Relaxed structures: P42/mnm CoGa3(001) on Fm-3m Ir(100)

1 cell of CoGa3(001) on 5 of Ir(100), with [010] along [01-3]; the film is strained by −1.6% and −1.6% in the plane and +2.0% along its normal. The learned potential PET-MAD placed the film on the substrate, for up to three pairs of terminations. DFT then relaxed up to 6 Å on each side of the interface, with the rest of the substrate held and the rest of the film rigid, and the same atoms of each slab alone.

The interface (8 Co, 24 Ga and 35 Ir atoms), relaxed in r2SCAN+rVV10:
67
Lattice="2.71 5.4201 0 -5.4201 2.71 0 0 0 38.4" pbc="T T F"
Ir -2.705 2.704 6.721
Ir 0.005 2.704 6.721
Ir -2.705 5.414 6.721
Ir 0.005 5.414 6.721
Ir -2.705 8.124 6.721
Ir -1.352 1.351 8.545
Ir -4.062 4.062 8.545
Ir -1.352 4.062 8.545
Ir 1.358 4.062 8.545
Ir -1.352 6.772 8.545
Ir -2.709 2.709 10.473
Ir 0.001 2.709 10.473
Ir -2.709 5.419 10.473
Ir 0.001 5.419 10.473
Ir -2.709 8.129 10.473
Ir -1.355 1.355 12.405
Ir -4.065 4.065 12.405
Ir -1.355 4.065 12.405
Ir 1.355 4.065 12.405
Ir -1.355 6.775 12.405
Ir 0 0 14.316
Ir -2.707 2.714 14.327
Ir -0.002 2.714 14.325
Ir -2.708 5.416 14.325
Ir -0.003 5.417 14.327
Ir -1.337 1.343 16.221
Ir 1.36 4.049 16.237
Ir -4.071 4.082 16.237
Ir -1.374 6.788 16.221
Ir -1.355 4.065 16.253
Ir 0 0 18.141
Ir -2.719 2.698 18.06
Ir 0.009 5.433 18.059
Ir -0.019 2.705 18.214
Ir -2.691 5.426 18.213
Ga -3.861 3.992 19.89
Ga 1.15 4.141 19.89
Ga -1.426 1.614 19.974
Ga -1.285 6.521 19.973
Ga -1.357 4.069 21.44
Co -3.132 2.622 21.738
Co 0.419 5.514 21.737
Ga -0.001 0.002 21.754
Ga -1.448 1.829 23.239
Ga -1.264 6.309 23.24
Ga 0.891 3.989 23.42
Ga -3.605 4.148 23.42
Ga -0.004 0.004 24.924
Co 0.089 2.29 24.938
Co -2.803 5.847 24.937
Ga -1.356 4.07 24.964
Ga 0.939 3.954 26.531
Ga -3.653 4.181 26.53
Ga -1.472 1.771 26.615
Ga -1.249 6.368 26.62
Co -3.129 2.607 28.178
Ga -1.356 4.066 28.248
Co 0.414 5.532 28.179
Ga 2.707 5.416 28.252
Ga -1.454 1.776 29.802
Ga -1.255 6.36 29.812
Ga -3.616 4.074 29.93
Ga 0.897 4.074 29.942
Co 0.17 2.321 31.306
Co -2.89 5.819 31.306
Ga 0.002 0.004 31.723
Ga -1.363 4.069 31.721

The strained slab of P42/mnm CoGa3(001) alone (8 Co and 24 Ga atoms), relaxed in r2SCAN+rVV10:
32
Lattice="2.71 5.4201 0 -5.4201 2.71 0 0 0 25.6" pbc="T T F"
Ga -1.353 1.605 7.007
Ga -1.363 6.538 7.015
Ga 1.474 3.912 7.131
Ga -4.19 4.236 7.137
Ga -1.355 4.071 8.108
Co -3.084 2.667 8.526
Co 0.37 5.479 8.525
Ga -0.002 0.005 8.868
Ga -1.459 1.879 10.05
Ga -1.251 6.267 10.054
Ga 0.846 3.927 10.208
Ga -3.56 4.219 10.208
Ga -0.003 0.008 11.749
Co 0.086 2.293 11.797
Ga -1.356 4.074 11.826
Co -2.799 5.852 11.797
Ga 0.939 3.958 13.376
Ga -3.652 4.185 13.375
Ga -1.472 1.775 13.46
Ga -1.248 6.372 13.465
Co -3.128 2.611 15.023
Co 0.414 5.536 15.023
Ga -1.355 4.07 15.092
Ga 2.707 5.42 15.096
Ga -1.454 1.78 16.646
Ga -1.254 6.364 16.656
Ga -3.616 4.078 16.775
Ga 0.898 4.079 16.786
Co 0.17 2.325 18.151
Co -2.89 5.823 18.15
Ga 0.003 0.009 18.567
Ga -1.362 4.073 18.565

The interface (8 Co, 24 Ga and 35 Ir atoms), relaxed in r2SCAN+rVV10:
67
Lattice="2.71 5.4201 0 -5.4201 2.71 0 0 0 38.4" pbc="T T F"
Ir -2.705 2.704 6.612
Ir 0.005 2.704 6.612
Ir -2.705 5.414 6.612
Ir 0.005 5.414 6.612
Ir -2.705 8.124 6.612
Ir -1.352 1.351 8.437
Ir -4.062 4.062 8.437
Ir -1.352 4.062 8.437
Ir 1.358 4.062 8.437
Ir -1.352 6.772 8.437
Ir -2.709 2.709 10.364
Ir 0.001 2.709 10.364
Ir -2.709 5.419 10.364
Ir 0.001 5.419 10.364
Ir -2.709 8.129 10.364
Ir -1.355 1.355 12.296
Ir -4.065 4.065 12.296
Ir -1.355 4.065 12.296
Ir 1.355 4.065 12.296
Ir -1.355 6.775 12.296
Ir -5.415 2.709 14.219
Ir -2.706 2.71 14.216
Ir 0.002 2.705 14.213
Ir -2.713 5.418 14.215
Ir 0 5.425 14.218
Ir -1.339 1.339 16.132
Ir -4.063 4.056 16.134
Ir -1.344 4.064 16.111
Ir 1.348 4.057 16.13
Ir -1.371 6.773 16.134
Ir -2.691 2.678 17.971
Ir -0.023 2.713 18.04
Ir -2.699 5.424 18.015
Ir 0.008 5.434 18.035
Ir 2.686 5.385 18.067
Ga -4.041 4.056 19.638
Ga -1.361 4.184 19.766
Ga 1.354 4.03 19.862
Ga -2.946 1.511 20.166
Co -0.521 2.247 20.772
Co -2.382 7.899 20.903
Ga 1.234 5.945 22.165
Ga -4.263 4.156 22.307
Ga -1.025 3.752 22.424
Ga -1.841 6.25 22.353
Ga -2.807 2.323 23.85
Ga 1.302 3.723 23.831
Co -2.712 4.617 23.992
Co -0.18 5.458 24.017
Ga -1.021 3.795 25.546
Ga -4.267 4.098 25.632
Ga 1.381 5.979 25.638
Ga -1.853 6.278 25.551
Co -0.505 2.235 27.197
Co -2.373 7.846 27.187
Ga -2.792 2.334 27.262
Ga 1.286 3.658 27.279
Ga 1.328 5.955 28.733
Ga -4.277 4.055 28.812
Ga -0.997 3.757 28.955
Ga -1.868 6.384 28.972
Co -2.674 4.64 30.335
Co -0.114 5.476 30.477
Ga -2.67 2.398 30.827
Ga 0.913 3.295 30.785
Ga 2.02 5.656 31.485
Ga -1.922 6.288 31.819

The strained slab of P42/mnm CoGa3(001) alone (8 Co and 24 Ga atoms), relaxed in r2SCAN+rVV10:
32
Lattice="2.71 5.4201 0 -5.4201 2.71 0 0 0 25.6" pbc="T T F"
Ga -4.23 3.947 6.607
Ga -1.66 4.051 6.932
Ga -2.881 1.788 7.57
Ga 1.269 3.748 7.572
Co -0.524 2.246 7.912
Co -2.371 7.8 8.081
Ga -4.188 4.089 9.434
Ga 1.304 5.913 9.384
Ga -1.84 6.162 9.565
Ga -0.985 3.66 9.686
Ga -2.819 2.27 11.084
Ga 1.314 3.646 11.086
Co -2.688 4.559 11.208
Co -0.154 5.407 11.199
Ga -1.006 3.74 12.753
Ga -4.252 4.043 12.838
Ga 1.396 5.924 12.845
Ga -1.838 6.222 12.758
Co -0.49 2.18 14.404
Co -2.358 7.79 14.394
Ga -2.777 2.278 14.469
Ga 1.301 3.603 14.485
Ga 1.343 5.9 15.939
Ga -4.262 4 16.019
Ga -0.982 3.702 16.162
Ga -1.853 6.329 16.178
Co -2.659 4.585 17.541
Co -0.099 5.42 17.683
Ga -2.655 2.342 18.034
Ga 0.928 3.24 17.991
Ga 2.035 5.601 18.692
Ga -1.907 6.233 19.026

The interface (8 Co, 24 Ga and 35 Ir atoms), relaxed in r2SCAN+rVV10:
67
Lattice="2.71 5.4201 0 -5.4201 2.71 0 0 0 38.4" pbc="T T F"
Ir -2.705 2.704 7.043
Ir 0.005 2.704 7.043
Ir -2.705 5.414 7.043
Ir 0.005 5.414 7.043
Ir -2.705 8.124 7.043
Ir -1.352 1.351 8.867
Ir -4.062 4.062 8.867
Ir -1.352 4.062 8.867
Ir 1.358 4.062 8.867
Ir -1.352 6.772 8.867
Ir -2.709 2.709 10.795
Ir 0.001 2.709 10.795
Ir -2.709 5.419 10.795
Ir 0.001 5.419 10.795
Ir -2.709 8.129 10.795
Ir -1.355 1.355 12.726
Ir -4.065 4.065 12.726
Ir -1.355 4.065 12.726
Ir 1.355 4.065 12.726
Ir -1.355 6.775 12.726
Ir -2.713 2.707 14.642
Ir -2.7 5.41 14.649
Ir 0.009 5.42 14.649
Ir 2.705 5.42 14.638
Ir -0.002 2.719 14.654
Ir -4.062 4.069 16.543
Ir -1.357 6.795 16.541
Ir -1.343 1.361 16.572
Ir -1.352 4.037 16.573
Ir 1.349 4.062 16.562
Ir -2.708 5.419 18.373
Ir 0.009 5.457 18.418
Ir -5.396 2.75 18.451
Ir -2.791 2.702 18.496
Ir 0.06 2.689 18.577
Ga -1.401 4.032 20.108
Ga 1.541 4.205 20.169
Co -1.546 1.436 20.255
Co -1.384 6.413 20.276
Ga -3.392 2.846 21.345
Ga 0.165 2.184 21.629
Ga 0.166 5.657 22.017
Ga -2.658 5.788 22.125
Ga -1.473 3.644 23.228
Co 0.83 3.873 23.422
Co -3.734 4.07 23.365
Ga 2.586 5.393 23.358
Ga -2.884 5.709 24.942
Ga 0.008 2.195 24.963
Ga -3.222 2.491 25.034
Ga 0.294 5.4 25.081
Co -1.554 1.669 26.635
Ga -1.461 3.96 26.632
Ga 2.61 5.319 26.632
Co -1.364 6.251 26.633
Ga -3.236 2.511 28.193
Ga 0.317 5.412 28.196
Ga -0.021 2.178 28.334
Ga -2.9 5.735 28.332
Co 0.836 3.848 29.883
Ga -1.461 3.962 29.927
Co -3.757 4.067 29.889
Ga 2.615 5.3 29.942
Ga -0.19 2.126 31.346
Ga -3.171 2.387 31.365
Ga 0.26 5.537 31.354
Ga -2.74 5.784 31.372

The strained slab of P42/mnm CoGa3(001) alone (8 Co and 24 Ga atoms), relaxed in r2SCAN+rVV10:
32
Lattice="2.71 5.4201 0 -5.4201 2.71 0 0 0 25.6" pbc="T T F"
Ga -1.445 3.954 7.032
Ga 2.618 5.306 7.032
Co -1.634 1.632 7.464
Co -1.256 6.274 7.465
Ga -3.258 2.614 8.812
Ga 0.366 5.296 8.816
Ga 0.024 2.184 8.916
Ga -2.913 5.722 8.918
Ga -1.445 3.951 10.475
Ga 2.62 5.308 10.476
Co 0.848 3.848 10.585
Co -3.738 4.058 10.584
Ga -0.02 2.17 12.106
Ga -2.871 5.736 12.107
Ga -3.22 2.507 12.257
Ga 0.333 5.395 12.261
Co -1.539 1.662 13.819
Ga -1.446 3.953 13.817
Ga 2.625 5.312 13.817
Co -1.349 6.244 13.818
Ga -3.221 2.504 15.378
Ga 0.332 5.405 15.381
Ga -0.006 2.171 15.518
Ga -2.885 5.728 15.516
Co 0.851 3.841 17.067
Ga -1.446 3.955 17.112
Co -3.742 4.06 17.073
Ga 2.63 5.293 17.127
Ga -0.175 2.119 18.53
Ga -3.156 2.38 18.549
Ga 0.275 5.53 18.539
Ga -2.725 5.777 18.556
